Relaxed structures from a DFT study of Cl on P's site in GaP (F-43m)

They can include metastable forms and reference structures, such as a clean host or a free molecule. Learned potentials proposed many of the starting structures, and made any amorphous part.

A periodic cell (1 Cl, 128 Ga and 127 P atoms), relaxed in r2SCAN:
256
Lattice="-10.9039 10.9039 10.9039 10.9039 -10.9039 10.9039 10.9039 10.9039 -10.9039" pbc="T T T"
Ga 10.895 8.189 -8.182
Ga 8.175 10.971 -8.129
P 6.824 6.83 -6.818
P 12.25 6.824 -6.813
P 9.539 9.557 -6.816
P 7.03 12.484 -6.713
Ga 5.465 5.461 -5.46
Ga 10.888 5.457 -5.455
Ga 13.615 8.189 -5.456
Ga 5.574 11.027 -5.474
Ga 8.18 8.193 -5.447
Ga 10.882 10.914 -5.438
Ga 5.46 16.335 -5.438
P 4.106 6.833 -4.103
P 9.536 6.823 -4.084
P 14.98 6.821 -4.105
P 6.827 9.568 -4.09
P 4.114 12.28 -4.09
Ga 13.6 5.457 -2.758
Ga 10.906 2.722 -2.72
Ga 8.175 5.458 -2.721
Ga 5.459 8.197 -2.732
Ga 10.897 8.188 -2.722
Ga 2.743 10.912 -2.732
Ga 8.181 10.901 -2.698
Ga 5.447 13.633 -2.697
Ga 2.736 16.349 -2.722
P 12.274 1.357 -1.359
P 4.128 4.1 -1.418
P 9.54 4.09 -1.363
P 14.954 4.079 -1.418
P 6.807 6.822 -1.359
P 12.262 6.818 -1.369
P 4.088 9.541 -1.359
P 1.369 12.26 -1.359
P 9.54 9.534 -1.338
P 6.814 12.267 -1.343
P 4.081 14.993 -1.337
Ga 2.792 2.716 -0.089
Ga 16.289 5.464 -0.089
Ga 10.908 0.008 0.013
Ga 16.359 0.004 0.002
Ga 8.176 2.727 -0.002
Ga 13.644 2.722 0.005
Ga 5.437 5.457 0.005
Ga 10.905 5.452 -0.002
Ga 2.722 8.175 0.003
Ga 8.173 8.171 0.013
Ga 13.624 8.181 -0.003
Ga 0.004 10.89 0.005
Ga 5.448 10.901 0.01
Ga 10.901 10.884 0.037
Ga 2.718 13.626 0.013
Ga 5.431 16.354 0.037
Ga 2.727 19.077 -0.003
P 20.433 1.277 1.243
P 1.45 4.101 1.242
P 17.63 4.078 1.242
P 4.09 1.367 1.349
P 14.99 6.812 1.349
P 1.359 20.444 1.349
P 6.811 -1.345 1.383
P 12.282 -1.349 1.374
P 17.738 -1.324 1.381
P 9.541 1.372 1.368
P 15.031 1.384 1.381
P 6.808 4.091 1.358
P 12.273 4.088 1.358
P 4.05 6.796 1.381
P 9.54 6.807 1.368
P 1.343 9.503 1.381
P 6.799 9.528 1.374
P 12.27 9.524 1.383
P 4.075 12.252 1.374
P 9.535 12.262 1.38
P 1.354 14.993 1.368
P 6.809 14.987 1.38
P 4.071 17.723 1.383
Ga 0.221 2.506 2.371
Ga 5.443 -2.717 2.731
Ga 10.916 -2.714 2.732
Ga 16.37 -2.696 2.729
Ga 2.723 0.003 2.713
Ga 8.176 0.018 2.737
Ga 13.658 0.015 2.728
Ga 5.441 2.736 2.722
Ga 10.91 2.73 2.725
Ga 8.171 5.449 2.725
Ga 13.639 5.444 2.722
Ga 5.423 8.164 2.729
Ga 10.905 8.161 2.737
Ga -2.718 10.895 2.722
Ga 2.711 10.875 2.728
Ga 8.165 10.893 2.732
Ga -0.004 13.624 2.725
Ga 5.44 13.618 2.732
Ga -2.723 16.363 2.725
Ga 2.708 16.358 2.737
Ga 16.422 2.725 2.775
Ga 2.658 5.456 2.775
Ga 0.002 8.112 2.775
Cl -1.361 4.095 3.132
P 6.809 -4.082 4.088
P 12.293 -4.062 4.094
P 4.076 -1.35 4.088
P 9.544 -1.35 4.088
P 15.063 -1.291 4.101
P 1.345 1.381 4.086
P 6.806 1.38 4.091
P 12.281 1.373 4.085
P 4.073 4.091 4.088
P 9.54 4.09 4.082
P 15.007 4.088 4.088
P -4.069 6.795 4.086
P 6.8 6.806 4.085
P 12.275 6.8 4.091
P -1.362 9.527 4.088
P 4.018 9.471 4.101
P 9.536 9.529 4.088
P 6.788 12.241 4.094
P -4.074 12.259 4.091
P 1.353 12.253 4.085
P -1.363 14.993 4.082
P 4.076 14.989 4.088
P 1.146 6.6 4.191
Ga 10.915 -5.44 5.44
Ga 8.176 -2.714 5.442
Ga 13.676 -2.679 5.439
Ga 5.441 0.015 5.448
Ga 10.912 0.014 5.444
Ga 8.173 2.743 5.449
Ga 10.908 5.437 5.449
Ga 2.603 8.056 5.429
Ga 8.169 8.165 5.444
Ga 13.64 8.164 5.448
Ga -5.438 10.894 5.448
Ga 5.405 10.858 5.439
Ga 10.905 10.893 5.442
Ga -2.711 13.626 5.449
Ga 2.712 13.622 5.444
Ga 8.166 13.619 5.44
Ga 5.44 16.358 5.442
Ga 2.716 2.748 5.465
Ga 13.644 2.729 5.457
Ga 5.437 5.45 5.457
Ga -2.705 8.17 5.466
Ga -0.003 10.89 5.457
Ga -2.329 3.126 5.707
Ga -0.402 5.053 5.706
P 9.544 -4.08 6.797
P 1.359 -1.349 6.817
P 6.809 -1.35 6.799
P 12.283 -1.345 6.801
P 4.075 1.367 6.817
P 9.545 1.383 6.798
P 6.807 4.094 6.819
P 12.274 4.085 6.819
P -6.802 6.812 6.817
P 4.062 6.803 6.814
P 9.536 6.796 6.799
P -4.086 9.528 6.817
P 1.35 9.515 6.814
P 6.797 9.524 6.801
P 12.272 9.529 6.8
P -1.359 12.26 6.819
P 4.072 12.251 6.801
P 9.538 12.259 6.798
P -4.07 14.998 6.799
P 1.343 14.989 6.799
P 6.806 14.99 6.797
P -1.321 1.349 6.895
P 1.376 4.047 6.894
P -4.105 4.132 6.897
P -1.406 6.831 6.896
Ga 8.17 -5.444 8.146
Ga 13.641 -5.441 8.149
Ga 10.914 -2.714 8.149
Ga 8.173 0.03 8.146
Ga 10.908 8.149 8.147
Ga 8.167 10.893 8.149
Ga -5.423 13.625 8.146
Ga 5.44 13.619 8.149
Ga 5.441 -2.714 8.152
Ga 2.724 0.002 8.19
Ga 5.442 2.733 8.182
Ga 10.908 2.724 8.183
Ga 2.729 5.449 8.205
Ga 8.172 5.455 8.183
Ga -5.451 8.177 8.191
Ga -0.003 8.182 8.206
Ga 5.433 8.171 8.171
Ga -2.719 10.894 8.182
Ga 2.718 10.886 8.171
Ga 0.052 2.674 8.268
Ga -2.779 5.505 8.268
P 9.54 -6.814 9.497
P 6.803 -4.077 9.503
P 12.276 -4.079 9.511
P 4.091 -1.365 9.539
P 9.551 -1.323 9.486
P 6.812 1.368 9.535
P 9.54 4.09 9.541
P 6.808 6.823 9.545
P 12.269 6.811 9.535
P -6.818 9.544 9.539
P 4.089 9.542 9.545
P 9.53 9.503 9.486
P -4.085 12.264 9.535
P 6.805 12.258 9.512
P 1.396 1.33 9.618
P -1.363 4.09 9.556
P 4.095 4.09 9.566
P -4.123 6.849 9.618
P 1.363 6.816 9.56
P -1.363 9.548 9.566
Ga 8.179 -8.176 10.844
Ga 10.902 -5.453 10.845
Ga 8.166 -2.658 10.815
Ga 10.914 10.838 10.816
Ga 5.449 0.006 10.9
Ga -2.724 2.729 10.917
Ga 2.745 2.729 10.941
Ga 8.178 2.725 10.902
Ga -0.003 5.45 10.917
Ga 5.459 5.457 10.917
Ga 10.903 5.454 10.902
Ga -2.724 8.199 10.941
Ga 2.729 8.182 10.914
Ga 8.173 8.193 10.909
Ga -5.447 10.902 10.9
P 9.552 -3.999 12.145
P 6.818 -1.36 12.252
P 4.106 1.36 12.287
P 9.542 1.357 12.261
P 1.368 4.095 12.284
P 6.823 4.09 12.271
P -1.357 6.821 12.283
P 4.102 6.831 12.278
P 9.539 6.823 12.261
Ga 7.956 -5.229 13.271
Ga 5.456 -2.73 13.616
Ga 2.735 -0.009 13.634
Ga 0.002 2.724 13.635
Ga 5.469 2.725 13.641
Ga -2.729 5.455 13.635
Ga 2.737 5.465 13.635
P 4.102 -1.376 14.992
P 1.369 1.357 14.992
P -1.363 4.089 14.994
P 4.101 4.094 14.992
Ga 2.737 2.725 16.346
P 4.101 1.358 17.703
P 1.371 4.092 17.701
Ga 2.736 -0.01 19.056
Ga 0.007 2.719 19.051
P 1.373 1.353 20.408

A periodic cell (1 Cl, 128 Ga and 127 P atoms), relaxed in HSE06:
256
Lattice="-10.9302 10.9302 10.9302 10.9302 -10.9302 10.9302 10.9302 10.9302 -10.9302" pbc="T T T"
P 9.58 9.561 -6.848
P 6.844 12.3 -6.834
Ga 8.199 8.186 -5.467
P 9.567 6.819 -4.097
P 6.842 9.565 -4.11
P 6.828 15.029 -4.096
Ga 5.463 2.747 -2.731
Ga 10.925 2.703 -2.704
Ga 16.413 2.728 -2.725
Ga 8.195 5.463 -2.727
Ga 13.667 5.473 -2.747
Ga 5.473 8.204 -2.741
Ga 10.938 8.196 -2.742
Ga 8.211 10.929 -2.742
Ga 5.475 13.64 -2.743
P 1.409 1.449 -1.384
P 6.818 1.37 -1.363
P 17.787 1.367 -1.354
P 9.561 4.095 -1.362
P 15.034 4.105 -1.374
P 4.132 4.178 -1.4
P 12.297 6.828 -1.373
P 6.848 6.853 -1.37
P 4.104 9.565 -1.372
P 9.579 9.568 -1.375
P 6.843 12.283 -1.371
P 4.109 14.995 -1.377
P 12.301 1.352 -1.347
Ga 2.953 18.773 -0.221
Ga 2.785 2.823 -0.053
Ga 5.456 0.014 0.02
Ga 10.925 -0.001 0.016
Ga 16.41 0.007 0.003
Ga 8.187 2.738 0.007
Ga 13.667 2.74 -0.002
Ga 0.002 5.48 0.002
Ga 5.484 5.504 0.003
Ga 10.931 5.465 -0.001
Ga 2.734 8.205 -0.002
Ga 8.215 8.21 -0.001
Ga 13.659 8.199 -0.006
Ga 5.476 10.922 -0.001
Ga 2.74 13.633 -0.008
Ga 0.002 16.338 0.003
Ga 5.531 16.309 -0.011
Ga 0.4 0.264 0.401
P 4.115 1.449 1.323
P 6.816 -1.366 1.368
P 17.776 -1.366 1.365
P -1.384 1.45 1.41
P 9.556 1.373 1.371
P 15.036 1.373 1.362
P 1.366 4.114 1.366
P 6.838 4.126 1.367
P 12.296 4.1 1.366
P 4.104 6.85 1.372
P 9.572 6.838 1.367
P 15.02 6.838 1.366
P 1.366 9.567 1.366
P 6.843 9.565 1.371
P 12.296 9.559 1.366
P 4.107 12.281 1.369
P 1.366 14.986 1.366
P 6.869 14.977 1.377
P 4.185 17.644 1.379
Cl 1.366 19.537 1.366
Ga 2.331 0.264 2.332
Ga 5.397 -2.68 2.737
Ga 10.923 -2.731 2.729
Ga 8.182 0.007 2.73
Ga 13.667 -0.001 2.717
Ga 19.136 0.014 2.712
Ga 10.925 2.74 2.735
Ga 16.405 2.738 2.726
Ga 5.469 2.763 2.73
Ga 2.729 5.48 2.73
Ga 8.205 5.48 2.738
Ga 13.661 5.465 2.734
Ga -0.003 8.205 2.735
Ga 5.476 8.205 2.745
Ga 10.933 8.199 2.739
Ga 2.744 10.919 2.744
Ga 8.211 10.924 2.742
Ga -0.008 13.633 2.74
Ga 5.476 13.636 2.744
Ga 2.729 16.338 2.73
Ga -0.053 2.823 2.785
Ga -0.221 18.773 2.953
P 3.882 -1.26 3.882
P 6.792 -4.078 4.079
P 9.549 -1.368 4.089
P 15.037 -1.362 4.083
P 1.322 1.449 4.116
P 6.805 1.367 4.086
P 12.291 1.352 4.08
P 4.099 4.121 4.1
P 9.557 4.105 4.107
P 15.031 4.095 4.094
P -1.401 4.178 4.133
P 1.372 6.85 4.104
P 6.845 6.845 4.114
P 12.295 6.828 4.106
P -1.373 9.565 4.105
P 4.125 9.571 4.126
P 9.573 9.562 4.113
P 1.369 12.281 4.108
P 6.848 12.284 4.116
P -1.377 14.995 4.109
P 4.107 15.002 4.108
P 1.378 17.644 4.186
Ga 5.341 -0.021 5.342
Ga 2.736 -2.68 5.398
Ga 13.663 -2.72 5.448
Ga 13.667 2.703 5.436
Ga 5.46 -5.46 5.461
Ga 16.39 -5.467 5.467
Ga 10.924 -5.45 5.457
Ga 8.168 -2.727 5.45
Ga 0.02 0.014 5.457
Ga 10.921 -0.006 5.452
Ga 16.404 -0.002 5.451
Ga -2.732 2.747 5.464
Ga 8.179 2.728 5.458
Ga 2.73 2.763 5.47
Ga 0.002 5.504 5.485
Ga 5.468 5.477 5.469
Ga 10.925 5.473 5.48
Ga -2.741 8.204 5.473
Ga 2.744 8.205 5.476
Ga 8.212 8.203 5.495
Ga 13.654 8.196 5.475
Ga -0.002 10.922 5.476
Ga 5.511 10.919 5.511
Ga -2.744 13.64 5.475
Ga 2.743 13.636 5.476
Ga -0.011 16.309 5.531
P 6.83 -6.825 6.831
P 12.296 -6.804 6.824
P 4.078 -4.078 6.792
P 9.548 -4.086 6.818
P 15.032 -4.077 6.814
P 1.367 -1.366 6.816
P 6.76 -1.351 6.761
P 12.292 -1.366 6.819
P -1.364 1.37 6.819
P 4.086 1.367 6.806
P 9.547 1.354 6.815
P 15.033 1.353 6.819
P 12.285 4.047 6.793
P 1.366 4.126 6.839
P 6.832 4.105 6.832
P 4.114 6.845 6.845
P 15.025 6.819 6.83
P -1.371 6.853 6.849
P -4.111 9.565 6.843
P 1.37 9.565 6.843
P -6.835 12.3 6.844
P -1.372 12.283 6.844
P 4.115 12.285 6.848
P -4.097 15.029 6.829
P 9.584 6.852 6.871
P 6.902 9.579 6.902
P 1.376 14.977 6.87
Ga 13.673 5.379 8.132
Ga 10.932 -8.167 8.193
Ga 8.193 -5.453 8.194
Ga 13.66 -5.426 8.178
Ga 5.45 -2.727 8.168
Ga 10.917 -2.725 8.187
Ga 2.729 0.007 8.183
Ga 8.151 -0.011 8.151
Ga 13.664 -0.009 8.187
Ga 0.006 2.738 8.188
Ga 5.457 2.728 8.18
Ga 10.919 2.706 8.186
Ga -2.728 5.463 8.196
Ga 2.737 5.48 8.205
Ga 8.201 5.47 8.202
Ga -5.467 8.186 8.199
Ga -0.002 8.21 8.215
Ga 5.494 8.203 8.212
Ga -2.743 10.929 8.212
Ga 2.741 10.924 8.211
Ga 10.926 8.25 8.265
Ga 8.32 10.909 8.321
P 6.817 -4.086 9.548
P 4.088 -1.368 9.55
P 9.537 -1.359 9.537
P 6.814 1.354 9.547
P 12.284 6.713 9.477
P 9.562 -6.81 9.563
P 12.29 -4.081 9.559
P 1.37 1.373 9.556
P 12.293 1.351 9.555
P -1.362 4.095 9.561
P 4.106 4.105 9.558
P 9.554 4.072 9.555
P -4.098 6.819 9.567
P 1.366 6.838 9.573
P 6.87 6.852 9.584
P -6.849 9.561 9.58
P -1.375 9.568 9.58
P 4.113 9.562 9.574
P 9.78 9.67 9.781
Ga 8.192 -8.167 10.933
Ga 5.457 -5.45 10.925
Ga 8.186 -2.725 10.918
Ga 0.015 -0.001 10.926
Ga 5.451 -0.006 10.921
Ga 10.918 -0.011 10.918
Ga -2.704 2.703 10.926
Ga 2.734 2.74 10.925
Ga 8.186 2.706 10.919
Ga -0.002 5.465 10.931
Ga 5.479 5.473 10.926
Ga -2.743 8.196 10.939
Ga 2.738 8.199 10.934
Ga 8.264 8.25 10.926
P 6.823 -6.804 12.296
P 9.558 -4.081 12.29
P 6.819 -1.366 12.292
P -1.348 1.352 12.301
P 4.079 1.352 12.292
P 9.555 1.351 12.293
P 6.793 4.047 12.286
P 1.366 4.1 12.297
P 9.476 6.713 12.284
P -1.374 6.828 12.298
P 4.105 6.828 12.295
P 1.366 9.559 12.297
Ga 8.177 -5.426 13.66
Ga 5.447 -2.72 13.664
Ga 2.716 -0.001 13.667
Ga 8.186 -0.009 13.664
Ga -0.003 2.74 13.668
Ga 5.436 2.703 13.668
Ga 8.131 5.379 13.673
Ga -2.748 5.473 13.667
Ga 2.733 5.465 13.662
Ga 5.474 8.196 13.654
P 6.814 -4.077 15.033
P 4.083 -1.362 15.038
P 1.361 1.373 15.037
P 6.818 1.353 15.034
P -1.375 4.105 15.035
P 4.094 4.095 15.032
P 1.365 6.838 15.02
P 6.829 6.819 15.026
Ga 5.467 -5.467 16.39
Ga 0.002 0.007 16.41
Ga 5.45 -0.002 16.405
Ga -2.726 2.728 16.413
Ga 2.725 2.738 16.405
P 1.364 -1.366 17.777
P -1.355 1.367 17.788
Ga 2.711 0.014 19.136

The perfect supercell (128 Ga and 128 P atoms), relaxed in DD-r2SCAN (10.7% exact exchange):
256
Lattice="-10.8878 10.8878 10.8878 10.8878 -10.8878 10.8878 10.8878 10.8878 -10.8878" pbc="T T T"
Ga 10.887 8.166 -8.166
Ga 8.165 10.888 -8.166
P 6.804 6.805 -6.804
P 12.248 6.805 -6.805
P 9.526 9.527 -6.805
P 6.804 12.249 -6.805
Ga 5.443 5.444 -5.444
Ga 10.887 5.444 -5.444
Ga 8.165 8.166 -5.444
Ga 5.443 10.888 -5.444
P 6.804 4.083 -4.083
P 12.248 4.083 -4.083
P 4.082 6.805 -4.083
P 9.526 6.805 -4.083
P 6.804 9.527 -4.083
P 4.082 12.249 -4.083
Ga 5.443 2.722 -2.722
Ga 10.887 2.722 -2.722
Ga 16.331 2.722 -2.722
Ga 2.721 5.444 -2.722
Ga 8.165 5.444 -2.722
Ga 13.609 5.444 -2.722
Ga 5.444 8.166 -2.722
Ga 10.887 8.166 -2.722
Ga 2.721 10.888 -2.722
Ga 8.165 10.888 -2.722
Ga 5.443 13.61 -2.722
Ga 2.722 16.332 -2.722
P 1.36 1.361 -1.361
P 6.804 1.361 -1.361
P 12.248 1.361 -1.361
P 17.692 1.361 -1.361
P 4.082 4.083 -1.361
P 9.526 4.083 -1.361
P 14.97 4.083 -1.361
P 1.36 6.805 -1.361
P 6.804 6.805 -1.361
P 12.248 6.805 -1.361
P 4.083 9.527 -1.361
P 9.526 9.527 -1.361
P 1.361 12.249 -1.361
P 6.804 12.249 -1.361
P 4.082 14.971 -1.361
P 1.361 17.693 -1.361
Ga -0.001 0 0
Ga 5.443 0 0
Ga 10.887 0 0
Ga 16.331 0 0
Ga 2.721 2.722 0
Ga 8.165 2.722 0
Ga 13.609 2.722 0
Ga -0.001 5.444 0
Ga 5.443 5.444 0
Ga 10.887 5.444 0
Ga 2.722 8.166 0
Ga 8.166 8.166 0
Ga 0 10.888 0
Ga 5.443 10.888 0
Ga 2.721 13.61 0
Ga 0 16.332 0
P 1.36 -1.361 1.361
P 6.804 -1.361 1.361
P 12.248 -1.361 1.361
P 17.692 -1.361 1.361
P -1.362 1.361 1.361
P 4.082 1.361 1.361
P 9.526 1.361 1.361
P 14.97 1.361 1.361
P 1.36 4.083 1.361
P 6.804 4.083 1.361
P 12.248 4.083 1.361
P -1.362 6.805 1.361
P 4.082 6.805 1.361
P 9.526 6.805 1.361
P 1.361 9.527 1.361
P 6.805 9.527 1.361
P -1.361 12.249 1.361
P 4.082 12.249 1.361
P 1.36 14.971 1.361
P -1.361 17.693 1.361
Ga 5.443 -2.722 2.722
Ga 10.887 -2.722 2.722
Ga 16.331 -2.722 2.723
Ga 2.721 0 2.722
Ga 8.165 0 2.722
Ga 13.609 0 2.722
Ga -0.001 2.722 2.722
Ga 5.443 2.722 2.722
Ga 10.887 2.722 2.722
Ga 16.331 2.722 2.722
Ga -2.723 5.444 2.722
Ga 2.721 5.444 2.722
Ga 8.165 5.444 2.722
Ga 13.609 5.444 2.722
Ga -0.001 8.166 2.722
Ga 5.444 8.166 2.722
Ga 10.888 8.166 2.722
Ga -2.722 10.888 2.722
Ga 2.722 10.888 2.722
Ga 8.165 10.888 2.722
Ga -0.001 13.61 2.722
Ga 5.443 13.61 2.722
Ga -2.722 16.332 2.722
Ga 2.721 16.332 2.722
P 6.804 -4.083 4.083
P 12.248 -4.083 4.083
P 4.082 -1.361 4.083
P 9.526 -1.361 4.083
P 14.97 -1.361 4.083
P 1.36 1.361 4.083
P 6.804 1.361 4.083
P 12.248 1.361 4.083
P -1.362 4.083 4.083
P 4.082 4.083 4.083
P 9.526 4.083 4.083
P 14.97 4.083 4.083
P -4.084 6.805 4.083
P 1.36 6.805 4.083
P 6.805 6.805 4.083
P 12.248 6.805 4.083
P -1.361 9.527 4.083
P 4.083 9.527 4.083
P 9.527 9.527 4.083
P -4.083 12.249 4.083
P 1.36 12.249 4.083
P 6.804 12.249 4.083
P -1.362 14.971 4.083
P 4.082 14.971 4.083
Ga 5.443 -5.444 5.444
Ga 10.887 -5.444 5.444
Ga 2.721 -2.722 5.444
Ga 8.165 -2.722 5.444
Ga 13.609 -2.722 5.444
Ga -0.001 0 5.444
Ga 5.443 0 5.444
Ga 10.887 0 5.444
Ga -2.723 2.722 5.444
Ga 2.721 2.722 5.444
Ga 8.165 2.722 5.444
Ga 13.609 2.722 5.444
Ga -5.444 5.444 5.444
Ga -0.001 5.444 5.444
Ga 5.443 5.444 5.444
Ga 10.887 5.444 5.444
Ga -2.723 8.166 5.444
Ga 2.721 8.166 5.444
Ga 8.166 8.166 5.444
Ga -5.444 10.888 5.444
Ga -0.001 10.888 5.444
Ga 5.443 10.888 5.444
Ga -2.723 13.61 5.444
Ga 2.721 13.61 5.444
P 6.804 -6.805 6.805
P 12.248 -6.805 6.805
P 4.082 -4.083 6.805
P 9.526 -4.083 6.805
P 1.36 -1.361 6.805
P 6.804 -1.361 6.805
P 12.248 -1.361 6.805
P -1.362 1.361 6.805
P 4.082 1.361 6.805
P 9.526 1.361 6.805
P -4.084 4.083 6.805
P 1.36 4.083 6.805
P 6.804 4.083 6.805
P 12.248 4.083 6.805
P -6.805 6.805 6.805
P -1.362 6.805 6.805
P 4.082 6.805 6.805
P 9.526 6.805 6.805
P -4.083 9.527 6.805
P 1.36 9.527 6.805
P 6.805 9.527 6.805
P -6.805 12.249 6.805
P -1.362 12.249 6.805
P 4.082 12.249 6.805
Ga 10.887 -8.166 8.166
Ga 8.165 -5.444 8.166
Ga 5.443 -2.722 8.166
Ga 10.887 -2.722 8.166
Ga 2.721 0 8.166
Ga 8.165 0 8.166
Ga -0.001 2.722 8.166
Ga 5.443 2.722 8.166
Ga 10.887 2.722 8.166
Ga -2.723 5.444 8.166
Ga 2.721 5.444 8.166
Ga 8.165 5.444 8.166
Ga -5.445 8.166 8.166
Ga -0.001 8.166 8.166
Ga 5.443 8.166 8.166
Ga 10.887 8.166 8.166
Ga -8.166 10.888 8.166
Ga -2.723 10.888 8.166
Ga 2.721 10.888 8.166
Ga 8.165 10.888 8.166
P 9.526 -6.805 9.527
P 6.804 -4.083 9.527
P 4.082 -1.361 9.527
P 9.526 -1.361 9.527
P 1.36 1.361 9.527
P 6.804 1.361 9.527
P -1.362 4.083 9.527
P 4.082 4.083 9.527
P 9.526 4.083 9.527
P -4.084 6.805 9.527
P 1.36 6.805 9.527
P 6.804 6.805 9.527
P -6.805 9.527 9.527
P -1.362 9.527 9.527
P 4.082 9.527 9.527
P 9.526 9.527 9.527
Ga 8.165 -8.166 10.888
Ga 5.443 -5.444 10.888
Ga 2.721 -2.722 10.888
Ga 8.165 -2.722 10.888
Ga -0.001 0 10.888
Ga 5.443 0 10.888
Ga -2.723 2.722 10.888
Ga 2.721 2.722 10.888
Ga 8.165 2.722 10.888
Ga -5.444 5.444 10.888
Ga -0.001 5.444 10.888
Ga 5.443 5.444 10.888
Ga -8.166 8.166 10.888
Ga -2.723 8.166 10.888
Ga 2.721 8.166 10.888
Ga 8.165 8.166 10.888
P 6.804 -6.805 12.249
P 4.082 -4.083 12.249
P 1.361 -1.361 12.249
P 6.804 -1.361 12.249
P -1.362 1.361 12.249
P 4.082 1.361 12.249
P -4.084 4.083 12.249
P 1.36 4.083 12.249
P 6.804 4.083 12.249
P -6.806 6.805 12.249
P -1.362 6.805 12.249
P 4.082 6.805 12.249
Ga 5.443 -2.722 13.61
Ga 2.721 0 13.61
Ga -0.001 2.722 13.61
Ga 5.443 2.722 13.61
Ga -2.723 5.444 13.61
Ga 2.721 5.444 13.61
P 4.082 -1.361 14.971
P 1.36 1.361 14.971
P -1.362 4.083 14.971
P 4.082 4.083 14.971
Ga 2.722 -2.722 16.332
Ga 0 0 16.332
Ga -2.723 2.722 16.332
Ga 2.721 2.722 16.332
P 1.361 -1.361 17.693
P -1.361 1.361 17.693
